Relaxed point defects in Ba5Sc6O14 (Cmc21)

Each is one defect in a periodic cell, named by the atoms that it adds and removes. Nearby atoms may have rearranged, and its site needn't be the most stable one. Unless it was free, the lattice is the bulk crystal's, which may come from another functional.

Mg in place of one Sc atom (Ba20MgO56Sc23, charge -1), loosely relaxed in r2SCAN:
100
Lattice="0 -12.1874 0 12.9332 0 0 6.4666 -6.0937 11.6644" pbc="T T T"
Ba 6.466 -5.872 0.012
Ba 12.935 -11.946 0.055
Ba 4.642 -2.106 0.518
Ba 8.297 -2.107 0.515
Ba 1.765 -8.232 0.588
Ba 11.173 -8.239 0.59
O 12.931 -5.999 1.147
O 6.469 -12.151 1.169
O 12.937 -9.856 1.494
O 6.468 -3.718 1.516
O 2.825 -12.514 1.861
O 10.109 -12.517 1.862
O 3.647 -9.476 1.942
O 9.293 -9.476 1.943
O 3.641 -6.415 1.867
O 9.302 -6.416 1.868
O 2.851 -3.391 1.946
O 10.085 -3.392 1.945
O 6.47 -7.783 1.984
O 12.935 -1.73 1.996
Sc 4.653 -7.929 2.719
Sc 8.286 -7.929 2.72
Sc 1.825 -1.844 2.718
Sc 11.112 -1.846 2.716
Sc 6.469 -11.996 3.126
Sc 3.06 -10.973 3.118
Sc 9.876 -10.975 3.117
Sc 12.934 -5.93 3.114
Sc 3.361 -4.906 3.118
Sc 9.575 -4.906 3.118
Mg 12.935 -9.721 3.408
Sc 6.469 -3.616 3.446
O 12.932 -7.781 3.716
O 6.469 -13.861 3.822
O 4.783 -11.399 4.066
O 8.153 -11.398 4.068
O 11.254 -5.329 4.081
O 14.614 -5.332 4.08
O 11.303 -10.366 4.339
O 14.57 -10.358 4.341
O 4.823 -4.29 4.347
O 8.113 -4.291 4.348
O 10.916 -13.98 4.658
O 14.951 -13.978 4.66
O 4.475 -7.864 4.662
O 8.464 -7.866 4.664
Ba 10.964 -7.706 5.492
Ba 14.907 -7.713 5.489
Ba 4.44 -13.679 5.581
Ba 8.492 -13.68 5.582
Ba 12.934 -12.344 5.78
Ba 6.468 -6.299 5.858
Ba 4.637 -10.065 6.355
Ba 8.291 -10.063 6.361
Ba 11.127 -4.015 6.367
Ba 14.742 -4.015 6.366
O 6.466 -12.212 7.005
O 12.934 -6.156 6.983
O 12.934 -14.541 7.315
O 6.463 -8.448 7.358
O 10.051 -11.859 7.711
O 15.82 -11.859 7.714
O 9.296 -5.753 7.705
O 16.573 -5.752 7.705
O 9.3 -14.895 7.774
O 16.568 -14.895 7.774
O 10.13 -8.806 7.754
O 15.738 -8.806 7.755
O 6.468 -4.408 7.844
O 12.934 -10.558 7.854
Sc 8.286 -16.439 8.571
Sc 17.582 -16.438 8.571
Sc 11.108 -10.367 8.553
Sc 14.76 -10.367 8.554
Sc 9.594 -7.292 8.912
Sc 16.272 -7.291 8.912
Sc 12.934 -6.267 8.934
Sc 9.806 -13.387 8.953
Sc 16.063 -13.388 8.954
Sc 6.467 -12.36 8.963
Sc 12.934 -14.642 9.241
Sc 6.467 -8.55 9.29
O 12.936 -16.587 9.621
O 6.467 -10.497 9.656
O 8.123 -12.984 9.925
O 17.746 -12.984 9.927
O 11.269 -6.868 9.901
O 14.599 -6.866 9.901
O 11.295 -13.969 10.157
O 14.574 -13.968 10.158
O 8.146 -7.906 10.154
O 17.72 -7.907 10.153
O 8.493 -16.498 10.508
O 17.377 -16.497 10.509
O 10.934 -10.409 10.498
O 14.933 -10.411 10.499
Ba 10.921 -16.754 11.401
Ba 14.952 -16.751 11.405
Ba 8.488 -10.699 11.416
Ba 17.378 -10.692 11.414

Mg in place of one Sc atom (Ba20MgO56Sc23, charge +1), loosely relaxed in r2SCAN:
100
Lattice="0 -12.1874 0 12.9332 0 0 6.4666 -6.0937 11.6644" pbc="T T T"
Ba 12.907 -11.987 0.056
Ba 6.155 -6.028 0.132
Ba 1.867 -8.194 0.529
Ba 4.721 -2.15 0.487
Ba 11.218 -8.258 0.609
Ba 8.36 -1.825 0.727
O 12.933 -5.961 1.14
O 6.509 -12.084 1.185
O 6.649 -3.743 1.387
O 13.036 -9.864 1.559
O 3.812 -6.411 1.848
O 9.341 -6.421 1.821
O 2.923 -12.517 1.874
O 10.21 -12.531 1.921
O 9.337 -9.491 1.944
O 2.924 -3.388 1.924
O 10.131 -3.39 1.91
O 3.616 -9.492 2.017
O 6.486 -7.889 2.042
O 13.015 -1.726 2.037
Sc 8.332 -7.933 2.716
Sc 1.913 -1.84 2.739
Sc 4.679 -7.981 2.797
Sc 11.196 -1.894 2.753
Sc 6.479 -11.962 3.14
Sc 9.866 -10.989 3.12
Sc 12.951 -5.875 3.105
Sc 3.415 -4.9 3.094
Sc 9.618 -4.911 3.085
Sc 3.127 -11.026 3.178
Sc 6.552 -3.632 3.338
Sc 13.014 -9.713 3.482
O 6.555 -13.873 3.697
O 12.983 -7.752 3.76
O 14.636 -5.261 4.041
O 4.825 -11.405 4.147
O 8.173 -11.412 4.077
O 11.287 -5.311 4.08
O 11.329 -10.375 4.331
O 4.905 -4.268 4.265
O 8.153 -4.3 4.306
O 14.627 -10.4 4.437
O 10.952 -14.008 4.687
O 15.03 -13.896 4.686
O 8.517 -7.856 4.655
O 4.49 -7.821 4.723
Ba 4.581 -13.801 5.564
Ba 8.51 -13.702 5.561
Ba 10.969 -7.679 5.578
Ba 14.964 -7.494 5.572
Ba 12.811 -12.391 5.85
Ba 6.549 -6.251 5.874
Ba 8.218 -10.053 6.352
Ba 4.617 -9.991 6.393
Ba 11.063 -4.037 6.399
Ba 14.692 -3.885 6.356
O 6.429 -12.245 7.006
O 12.877 -6.125 7.009
O 12.867 -14.514 7.386
O 6.431 -8.406 7.378
O 10.077 -11.852 7.643
O 12.797 -10.327 7.655
O 15.715 -8.688 7.737
O 9.161 -5.741 7.707
O 9.27 -14.875 7.793
O 16.483 -14.792 7.796
O 9.988 -8.786 7.779
O 16.44 -5.658 7.756
O 6.391 -4.278 7.81
O 15.74 -11.683 7.948
Mg 14.545 -10.086 8.179
Sc 11.056 -10.316 8.512
Sc 8.206 -16.387 8.577
Sc 17.513 -16.357 8.578
Sc 9.791 -13.343 8.927
Sc 9.466 -7.271 8.936
Sc 6.432 -12.393 8.96
Sc 16.209 -7.233 8.954
Sc 12.869 -6.296 8.962
Sc 15.975 -13.399 9.128
Sc 12.843 -14.684 9.306
Sc 6.368 -8.556 9.302
O 15.441 -11.312 9.42
O 12.819 -16.622 9.65
O 6.369 -10.513 9.633
O 8.125 -12.918 9.913
O 11.177 -6.889 9.889
O 17.744 -13.081 9.963
O 14.511 -6.95 9.967
O 11.208 -13.967 10.211
O 8.026 -7.898 10.191
O 17.628 -7.927 10.204
O 14.512 -14.132 10.267
O 8.41 -16.481 10.519
O 17.36 -16.48 10.525
O 10.924 -10.443 10.477
Ba 14.881 -16.657 11.383
Ba 17.373 -10.753 11.408
Ba 8.435 -10.586 11.376
Ba 10.838 -16.831 11.458

Mg in place of one Sc atom (Ba20MgO56Sc23, atomic moments summing to 0.8 μB), loosely relaxed in r2SCAN:
100
Lattice="0 -12.1874 0 12.9332 0 0 6.4666 -6.0937 11.6644" pbc="T T T"
Ba 12.902 -11.968 0.05
Ba 1.819 -8.199 0.533
Ba 11.134 -8.212 0.545
Ba 4.758 -2.162 0.498
Ba 8.362 -1.849 0.69
O 6.518 -12.112 1.206
O 12.916 -6.009 1.155
O 6.679 -3.728 1.429
O 12.939 -9.828 1.534
O 9.27 -6.388 1.82
O 2.936 -12.505 1.87
O 10.179 -12.513 1.926
O 9.277 -9.467 1.942
O 3.603 -6.427 1.856
O 2.912 -3.384 1.929
O 10.148 -3.361 1.916
O 3.628 -9.479 1.975
O 6.445 -7.749 2.006
O 13.009 -1.656 2.063
Sc 4.63 -7.919 2.748
Sc 8.274 -7.904 2.714
Sc 1.915 -1.826 2.736
Sc 11.19 -1.856 2.77
Sc 9.818 -10.967 3.116
Sc 12.929 -5.894 3.116
Sc 3.35 -4.914 3.112
Sc 9.584 -4.874 3.071
Sc 6.452 -11.993 3.163
Sc 3.126 -10.996 3.151
Sc 6.512 -3.63 3.376
Sc 12.941 -9.713 3.46
O 6.463 -13.88 3.784
O 12.943 -7.763 3.791
O 4.808 -11.376 4.139
O 8.146 -11.425 4.091
O 11.246 -5.321 4.062
O 14.587 -5.271 4.087
O 11.261 -10.345 4.346
O 4.894 -4.38 4.26
O 8.148 -4.253 4.324
O 14.577 -10.404 4.357
O 10.946 -14 4.7
O 15.022 -13.946 4.68
O 4.439 -7.833 4.689
O 8.459 -7.843 4.654
Ba 8.489 -13.718 5.572
Ba 10.914 -7.641 5.565
Ba 14.908 -7.572 5.611
Ba 4.505 -13.678 5.681
Ba 12.91 -12.395 5.867
Ba 6.484 -6.252 5.873
Ba 8.253 -10.077 6.388
Ba 4.652 -9.991 6.387
Ba 11.094 -4.027 6.385
Ba 14.71 -3.921 6.394
O 6.499 -12.213 7.009
O 12.884 -6.145 7.009
O 12.877 -14.539 7.362
O 6.468 -8.396 7.395
O 15.787 -11.861 7.54
O 10.094 -11.838 7.68
O 12.902 -10.413 7.719
O 9.199 -5.748 7.71
O 9.297 -14.886 7.792
O 10.055 -8.789 7.782
O 15.728 -8.78 7.783
O 16.503 -5.703 7.757
O 6.404 -4.27 7.826
O 16.469 -14.811 7.859
Mg 14.702 -10.343 8.252
Sc 11.141 -10.323 8.523
Sc 8.227 -16.397 8.574
Sc 17.518 -16.354 8.601
Sc 9.824 -13.352 8.932
Sc 9.508 -7.28 8.937
Sc 16.235 -7.286 8.946
Sc 6.462 -12.376 8.962
Sc 12.891 -6.316 8.961
Sc 15.93 -13.232 9.076
Sc 12.875 -14.701 9.286
Sc 6.42 -8.554 9.318
O 12.83 -16.641 9.639
O 6.453 -10.503 9.652
O 8.144 -12.952 9.915
O 17.742 -13.015 9.911
O 15.25 -11.306 9.857
O 11.205 -6.899 9.907
O 14.554 -6.91 9.96
O 14.535 -14.157 10.24
O 11.265 -13.948 10.193
O 8.077 -7.892 10.203
O 17.663 -7.947 10.214
O 8.427 -16.498 10.516
O 17.387 -16.513 10.548
O 10.988 -10.422 10.491
Ba 10.858 -16.832 11.443
Ba 14.901 -16.666 11.354
Ba 8.5 -10.66 11.387
Ba 17.374 -10.698 11.37
Ba 12.919 -12.054 11.642

As in place of one O atom (AsBa20O55Sc24, charge -1), relaxed in r2SCAN:
100
Lattice="0 -12.1874 0 12.9332 0 0 6.4666 -6.0937 11.6644" pbc="T T T"
Ba 12.844 -11.987 0.027
Ba 8.434 -2.081 0.442
Ba 4.757 -2.076 0.503
Ba 1.669 -8.207 0.595
Ba 11.012 -8.204 0.592
O 6.648 -12.18 1.104
O 12.784 -6.103 1.182
O 6.656 -3.668 1.412
O 12.756 -9.87 1.538
O 10.237 -12.509 1.818
O 3.217 -12.399 1.836
O 3.728 -9.185 1.831
O 9.263 -6.43 1.845
O 2.789 -3.161 1.762
O 9.07 -9.508 1.925
O 10.229 -3.396 1.904
O 6.353 -7.372 2.046
O 3.171 -6.181 1.953
O 13.052 -1.572 2.166
Sc 8.138 -7.879 2.694
Sc 4.499 -7.502 2.725
Sc 11.188 -1.845 2.746
Sc 2.004 -1.607 2.76
Sc 9.753 -11.015 3.035
Sc 3.517 -10.802 2.953
Sc 6.578 -12.157 3.067
Sc 12.864 -5.989 3.141
Sc 9.566 -4.881 3.052
Sc 3.092 -4.516 3.234
Sc 6.418 -3.724 3.331
Sc 12.814 -9.82 3.454
O 6.251 -13.981 3.825
O 12.898 -7.877 3.799
O 5.144 -11.18 3.982
O 4.908 -4.781 4.016
O 8.236 -11.675 4.094
O 11.173 -5.412 4.08
O 14.411 -5.303 4.169
O 8.092 -4.291 4.276
O 11.096 -10.329 4.352
O 2.59 -2.643 4.369
O 8.386 -7.915 4.626
O 10.779 -14.097 4.661
O 4.416 -7.885 4.65
As 14.713 -10.985 4.809
Ba 10.833 -7.667 5.529
Ba 14.937 -7.572 5.549
Ba 8.292 -13.938 5.586
Ba 4.298 -13.368 5.618
Ba 6.437 -6.315 5.789
Ba 12.213 -12.385 6.089
Ba 8.281 -10.167 6.322
Ba 4.711 -9.968 6.31
Ba 11.125 -4.079 6.355
Ba 14.728 -4.035 6.443
O 6.572 -12.266 7.013
O 12.863 -6.202 6.99
O 12.914 -14.545 7.307
O 6.536 -8.427 7.36
O 16.594 -14.859 7.73
O 9.303 -5.748 7.685
O 16.632 -5.74 7.651
O 6.51 -4.298 7.748
O 9.359 -14.916 7.799
O 10.106 -11.847 7.756
O 10.086 -8.815 7.788
O 15.768 -8.763 7.755
O 16.069 -11.828 7.865
O 12.906 -10.733 8.165
Sc 17.627 -16.398 8.5
Sc 14.828 -10.387 8.496
Sc 8.292 -16.435 8.568
Sc 11.071 -10.324 8.688
Sc 9.554 -7.274 8.923
Sc 16.318 -7.259 8.893
Sc 12.912 -6.283 8.929
Sc 9.811 -13.397 8.976
Sc 16.142 -13.414 8.999
Sc 6.501 -12.377 8.965
Sc 12.957 -14.628 9.237
Sc 6.489 -8.566 9.279
O 12.923 -16.578 9.564
O 6.514 -10.513 9.652
O 14.623 -6.833 9.836
O 8.138 -13.016 9.942
O 11.245 -6.856 9.887
O 17.829 -13.073 9.975
O 11.319 -13.971 10.148
O 14.619 -14.014 10.173
O 17.75 -7.885 10.159
O 8.076 -7.774 10.159
O 17.392 -16.512 10.437
O 15.039 -10.372 10.437
O 8.451 -16.486 10.516
O 10.873 -10.393 10.601
Ba 14.939 -16.754 11.312
Ba 10.907 -16.692 11.345
Ba 17.433 -10.707 11.366
Ba 8.468 -10.739 11.536
Ba 13.04 -11.866 11.557

As in place of one O atom (AsBa20O55Sc24, charge +1), loosely relaxed in r2SCAN:
100
Lattice="0 -12.1874 0 12.9332 0 0 6.4666 -6.0937 11.6644" pbc="T T T"
Ba 12.764 -12.006 0.033
Ba 4.862 -2.157 0.4
Ba 10.984 -8.211 0.526
Ba 8.451 -2.117 0.456
Ba 1.702 -8.166 0.594
O 6.528 -12.21 1.132
O 12.775 -6.124 1.173
O 6.666 -3.716 1.427
O 12.718 -9.852 1.503
O 3.924 -8.96 1.727
O 10.269 -12.539 1.786
O 9.296 -6.468 1.844
O 3.148 -6.043 1.809
O 2.868 -2.997 1.75
O 9.054 -9.546 1.933
O 10.22 -3.438 1.914
O 6.405 -7.261 2.137
O 13.035 -1.603 2.258
Sc 8.171 -7.898 2.724
Sc 4.545 -7.178 2.73
O 2.783 -11.881 2.79
Sc 11.156 -1.89 2.772
Sc 1.954 -1.627 2.882
Sc 9.771 -11.059 3.011
Sc 6.598 -12.24 3.1
Sc 12.872 -6.028 3.126
Sc 9.578 -4.929 3.062
Sc 3.07 -4.483 3.184
Sc 3.911 -10.066 3.334
Sc 6.376 -3.855 3.319
Sc 12.803 -9.821 3.393
O 6.174 -14.092 3.815
O 12.995 -7.919 3.836
O 4.882 -5.142 3.848
O 8.302 -11.817 4.07
O 5.375 -11.102 4.128
O 11.189 -5.461 4.093
O 14.445 -5.331 4.128
O 11.136 -10.366 4.322
O 8.06 -4.361 4.271
As 14.844 -11.328 4.443
O 4.144 -8.342 4.394
O 2.632 -2.725 4.393
O 10.755 -14.138 4.691
O 8.447 -7.931 4.656
Ba 8.249 -14.028 5.612
Ba 4.32 -13.377 5.608
Ba 10.904 -7.724 5.556
Ba 14.921 -7.51 5.624
Ba 6.712 -6.27 5.916
Ba 12.214 -12.417 6.041
Ba 8.281 -10.212 6.269
Ba 11.097 -4.107 6.378
Ba 14.693 -4.039 6.445
Ba 4.78 -10.087 6.569
O 6.548 -12.295 7.042
O 12.85 -6.209 6.996
O 12.894 -14.537 7.295
O 6.555 -8.412 7.377
O 16.632 -5.744 7.612
O 16.547 -14.844 7.708
O 10.189 -11.835 7.723
O 9.139 -5.753 7.661
O 6.506 -4.183 7.741
O 9.378 -14.909 7.846
O 15.913 -11.783 7.801
O 12.925 -10.383 7.796
O 9.999 -8.8 7.793
O 15.817 -8.748 7.762
Sc 17.603 -16.377 8.468
Sc 14.776 -10.294 8.52
Sc 8.27 -16.392 8.624
Sc 11.116 -10.258 8.588
Sc 16.097 -13.372 8.948
Sc 9.497 -7.248 8.928
Sc 16.333 -7.224 8.915
Sc 12.898 -6.295 8.937
Sc 9.868 -13.361 8.973
Sc 6.53 -12.409 8.992
Sc 12.973 -14.642 9.225
Sc 6.497 -8.568 9.305
O 12.936 -16.588 9.558
O 6.477 -10.522 9.622
O 14.609 -6.867 9.842
O 17.794 -13.055 9.915
O 11.2 -6.814 9.867
O 8.198 -12.977 9.956
O 11.361 -13.965 10.147
O 14.627 -13.998 10.16
O 17.753 -7.886 10.168
O 8.086 -7.822 10.218
O 17.355 -16.575 10.397
O 10.994 -10.379 10.517
O 14.977 -10.373 10.453
O 8.464 -16.53 10.565
Ba 14.916 -16.78 11.321
Ba 10.949 -16.605 11.362
Ba 17.427 -10.738 11.371
Ba 8.523 -10.655 11.472
Ba 13.067 -11.929 11.566

As in place of one O atom (AsBa20O55Sc24, charge +3), loosely relaxed in r2SCAN:
100
Lattice="0 -12.1874 0 12.9332 0 0 6.4666 -6.0937 11.6644" pbc="T T T"
Ba 12.757 -11.956 0.017
Ba 6.464 -6.001 0.026
Ba 4.923 -2.147 0.445
Ba 11.132 -8.246 0.489
Ba 1.789 -8.167 0.659
Ba 8.528 -1.875 0.651
O 6.718 -12.127 1.159
O 12.921 -6.085 1.219
O 6.828 -3.773 1.356
O 3.147 -12.482 1.579
O 12.882 -9.888 1.664
O 9.334 -6.442 1.8
O 10.366 -12.559 1.917
O 9.314 -9.516 1.924
O 3.62 -6.452 1.942
O 10.282 -3.45 1.902
O 3.016 -3.308 1.92
O 6.491 -7.802 2.023
O 3.578 -9.525 2.099
O 13.132 -1.624 2.101
Sc 2.069 -1.687 2.488
Sc 8.33 -7.944 2.724
Sc 4.68 -7.954 2.776
Sc 11.281 -1.952 2.756
Sc 6.757 -12.046 3.103
Sc 3.501 -11.219 3.079
Sc 9.987 -10.983 3.06
Sc 9.689 -4.955 3.074
Sc 3.411 -4.865 3.098
Sc 13.008 -5.964 3.165
Sc 6.617 -3.705 3.289
Sc 13.107 -9.785 3.521
O 6.608 -13.948 3.67
O 13.26 -7.868 3.875
O 8.432 -11.571 4.136
O 5.156 -11.359 4.067
O 11.304 -5.508 4.103
O 14.611 -5.083 4.083
O 4.95 -4.306 4.222
O 2.584 -12.933 4.293
O 8.214 -4.348 4.306
O 11.412 -10.334 4.354
O 10.838 -14.281 4.653
O 8.565 -7.92 4.666
O 4.573 -7.816 4.721
As 14.685 -11.644 5.265
Ba 8.422 -13.91 5.559
Ba 11.05 -7.794 5.595
Ba 4.8 -13.844 5.694
Ba 15.167 -7.263 5.653
Ba 6.643 -6.223 5.886
Ba 11.808 -12.456 6.131
Ba 4.795 -9.922 6.299
Ba 8.237 -10.081 6.369
Ba 10.924 -4.22 6.435
Ba 14.51 -3.936 6.503
O 15.566 -11.661 6.85
O 6.465 -12.273 7.019
O 12.872 -6.138 7.022
O 12.711 -14.515 7.38
O 6.505 -8.353 7.445
O 6.285 -16.063 7.685
O 16.288 -14.707 7.727
O 12.763 -10.185 7.687
O 16.412 -5.62 7.723
O 9.922 -8.726 7.824
O 15.809 -8.734 7.75
O 8.92 -5.659 7.765
O 9.303 -14.824 7.869
O 10.041 -11.742 7.877
Sc 14.642 -10.283 8.184
Sc 17.416 -16.217 8.514
Sc 8.056 -16.236 8.606
Sc 11.019 -10.16 8.673
Sc 15.769 -13.204 9.011
Sc 6.392 -12.409 8.977
Sc 9.323 -7.213 8.954
Sc 16.23 -7.191 8.962
Sc 12.816 -6.343 8.97
Sc 9.725 -13.323 9.082
Sc 12.756 -14.714 9.305
Sc 6.334 -8.583 9.352
O 12.776 -16.654 9.605
O 15.112 -11.342 9.742
O 6.336 -10.542 9.668
O 17.583 -13.041 9.804
O 14.498 -6.985 9.906
O 11.083 -6.869 9.852
O 8.031 -12.961 10.014
O 14.476 -14.164 10.168
O 17.583 -7.905 10.245
O 11.181 -13.979 10.283
O 7.961 -7.905 10.265
O 17.326 -16.493 10.448
O 8.251 -16.406 10.542
O 10.945 -10.387 10.591
Ba 14.838 -16.642 11.343
Ba 17.238 -10.807 11.344
Ba 10.703 -16.797 11.359
Ba 8.408 -10.608 11.443

As in place of one O atom (AsBa20O55Sc24, atomic moments summing to 0.5 μB), loosely relaxed in r2SCAN:
100
Lattice="0 -12.1874 0 12.9332 0 0 6.4666 -6.0937 11.6644" pbc="T T T"
Ba 12.795 -11.992 0.043
Ba 10.995 -8.216 0.542
Ba 4.841 -2.089 0.483
Ba 8.49 -2.09 0.477
Ba 1.69 -8.188 0.597
O 6.684 -12.235 1.128
O 12.758 -6.123 1.176
O 6.684 -3.691 1.438
O 12.729 -9.857 1.545
O 3.884 -9.025 1.705
O 2.848 -3.061 1.736
O 10.328 -12.532 1.806
O 9.3 -6.437 1.845
O 9.068 -9.526 1.939
O 3.112 -6.108 1.859
O 10.312 -3.412 1.919
O 6.391 -7.292 2.126
O 3.362 -12.127 2.17
O 13.155 -1.439 2.299
Sc 8.17 -7.875 2.716
Sc 4.508 -7.311 2.711
Sc 11.271 -1.858 2.769
Sc 2.148 -1.496 2.8
Sc 9.77 -11.057 3.01
Sc 6.581 -12.242 3.094
Sc 12.867 -6.019 3.128
Sc 9.602 -4.891 3.053
Sc 3.833 -10.31 3.221
Sc 3.077 -4.486 3.189
Sc 6.383 -3.849 3.329
Sc 12.803 -9.824 3.446
O 6.205 -14.092 3.834
O 12.964 -7.904 3.841
O 4.895 -5.121 3.872
O 8.292 -11.816 4.06
O 11.187 -5.456 4.1
O 14.423 -5.295 4.139
O 5.379 -11.102 4.151
O 11.104 -10.354 4.34
O 4.102 -8.443 4.35
O 8.083 -4.345 4.268
O 2.722 -2.672 4.351
O 10.796 -14.141 4.671
As 14.768 -11.191 4.689
O 8.43 -7.915 4.653
Ba 8.278 -14.018 5.589
Ba 4.359 -13.362 5.625
Ba 10.883 -7.718 5.555
Ba 14.939 -7.52 5.58
Ba 6.692 -6.256 5.891
Ba 12.167 -12.412 6.102
Ba 8.252 -10.212 6.258
Ba 11.113 -4.11 6.384
Ba 14.71 -3.996 6.408
Ba 4.736 -10.04 6.499
O 6.56 -12.292 7.037
O 12.852 -6.186 7.011
O 12.896 -14.555 7.329
O 6.521 -8.396 7.363
O 16.63 -5.732 7.608
O 16.55 -14.838 7.716
O 10.114 -11.815 7.747
O 9.153 -5.753 7.655
O 6.501 -4.184 7.722
O 9.382 -14.909 7.833
O 15.922 -11.781 7.819
O 9.964 -8.806 7.781
O 15.773 -8.732 7.757
O 12.878 -10.446 7.925
Sc 17.604 -16.372 8.472
Sc 14.76 -10.299 8.523
Sc 8.266 -16.391 8.601
Sc 11.057 -10.256 8.641
Sc 9.48 -7.26 8.921
Sc 16.313 -7.215 8.904
Sc 9.823 -13.357 8.979
Sc 16.072 -13.379 8.959
Sc 6.502 -12.399 8.984
Sc 12.888 -6.289 8.953
Sc 12.921 -14.659 9.265
Sc 6.468 -8.565 9.292
O 12.856 -16.602 9.629
O 6.466 -10.517 9.626
O 17.771 -13.056 9.922
O 11.197 -6.885 9.853
O 14.611 -6.84 9.851
O 8.147 -13 9.959
O 11.341 -13.871 10.142
O 14.598 -14.019 10.164
O 17.727 -7.888 10.163
O 8.044 -7.789 10.195
O 17.361 -16.555 10.401
O 8.417 -16.517 10.54
O 14.977 -10.376 10.453
O 10.923 -10.353 10.566
Ba 14.899 -16.755 11.326
Ba 17.408 -10.738 11.361
Ba 10.853 -16.776 11.457
Ba 8.489 -10.677 11.505
Ba 13.025 -11.899 11.572

As in place of one O atom (AsBa20O55Sc24, charge +2, atomic moments summing to 0.6 μB), loosely relaxed in r2SCAN:
100
Lattice="0 -12.1874 0 12.9332 0 0 6.4666 -6.0937 11.6644" pbc="T T T"
Ba 11.059 -8.221 0.455
Ba 4.836 -2.159 0.475
Ba 1.745 -8.185 0.619
Ba 8.456 -1.933 0.614
O 6.654 -12.176 1.128
O 12.901 -6.071 1.223
O 6.746 -3.762 1.403
O 3.095 -12.434 1.562
O 12.789 -9.857 1.588
O 9.305 -6.428 1.805
O 10.256 -12.551 1.885
O 9.226 -9.508 1.894
O 10.236 -3.429 1.911
O 3.642 -9.45 1.979
O 6.458 -7.665 2.024
O 3.496 -6.4 1.96
O 2.931 -3.232 2.034
O 13.067 -1.577 2.073
Sc 1.992 -1.571 2.536
Sc 4.646 -7.867 2.75
Sc 8.284 -7.922 2.715
Sc 11.22 -1.905 2.74
Sc 3.474 -11.109 3.007
Sc 9.874 -10.983 3.04
Sc 6.68 -12.079 3.081
Sc 9.647 -4.936 3.074
Sc 3.335 -4.834 3.15
Sc 12.976 -5.97 3.174
Sc 6.548 -3.699 3.34
Sc 12.931 -9.775 3.464
O 6.51 -13.947 3.738
O 13.183 -7.872 3.875
O 5.105 -11.342 4.024
O 8.324 -11.558 4.111
O 11.272 -5.476 4.096
O 14.56 -5.12 4.148
O 2.394 -12.712 4.298
O 4.895 -4.345 4.266
O 8.18 -4.325 4.309
O 11.257 -10.319 4.35
O 10.849 -14.165 4.656
O 8.535 -7.913 4.653
O 4.544 -7.829 4.7
As 14.768 -11.161 5.127
Ba 8.411 -13.868 5.581
Ba 11.003 -7.751 5.588
Ba 15.119 -7.386 5.648
Ba 4.628 -13.666 5.709
Ba 6.599 -6.25 5.869
Ba 12.046 -12.429 6.161
Ba 4.827 -9.975 6.313
Ba 8.283 -10.101 6.357
Ba 10.974 -4.159 6.411
Ba 14.575 -4.046 6.581
O 6.508 -12.274 6.998
O 12.879 -6.191 7.016
O 15.746 -11.893 7.214
O 12.766 -14.574 7.347
O 6.555 -8.368 7.432
O 9.067 -5.702 7.749
O 16.461 -5.694 7.724
O 6.358 -4.083 7.723
O 16.38 -14.795 7.763
O 10.107 -11.802 7.8
O 9.986 -8.767 7.818
O 15.841 -8.804 7.755
O 9.303 -14.852 7.85
O 12.829 -10.311 7.856
Sc 14.75 -10.421 8.233
Sc 17.48 -16.299 8.521
Sc 8.138 -16.315 8.594
Sc 11.043 -10.231 8.683
Sc 16.257 -7.263 8.949
Sc 9.778 -13.345 9.04
Sc 15.866 -13.178 8.958
Sc 6.458 -12.39 8.963
Sc 9.395 -7.255 8.953
Sc 12.845 -6.377 8.964
Sc 12.826 -14.722 9.28
Sc 6.397 -8.585 9.341
O 12.831 -16.673 9.565
O 6.412 -10.534 9.672
O 17.675 -13.02 9.799
O 15.165 -11.32 9.915
O 14.534 -6.992 9.895
O 11.132 -6.902 9.877
O 8.099 -12.942 10
O 14.535 -14.169 10.126
O 11.236 -13.999 10.239
O 17.637 -7.928 10.229
O 8.015 -7.899 10.261
O 17.346 -16.515 10.463
O 8.303 -16.433 10.535
O 10.903 -10.422 10.609
Ba 10.767 -16.779 11.326
Ba 14.859 -16.696 11.304
Ba 17.317 -10.773 11.357
Ba 8.421 -10.627 11.494
Ba 19.248 -18.042 11.645
Ba 13.011 -12.055 11.619
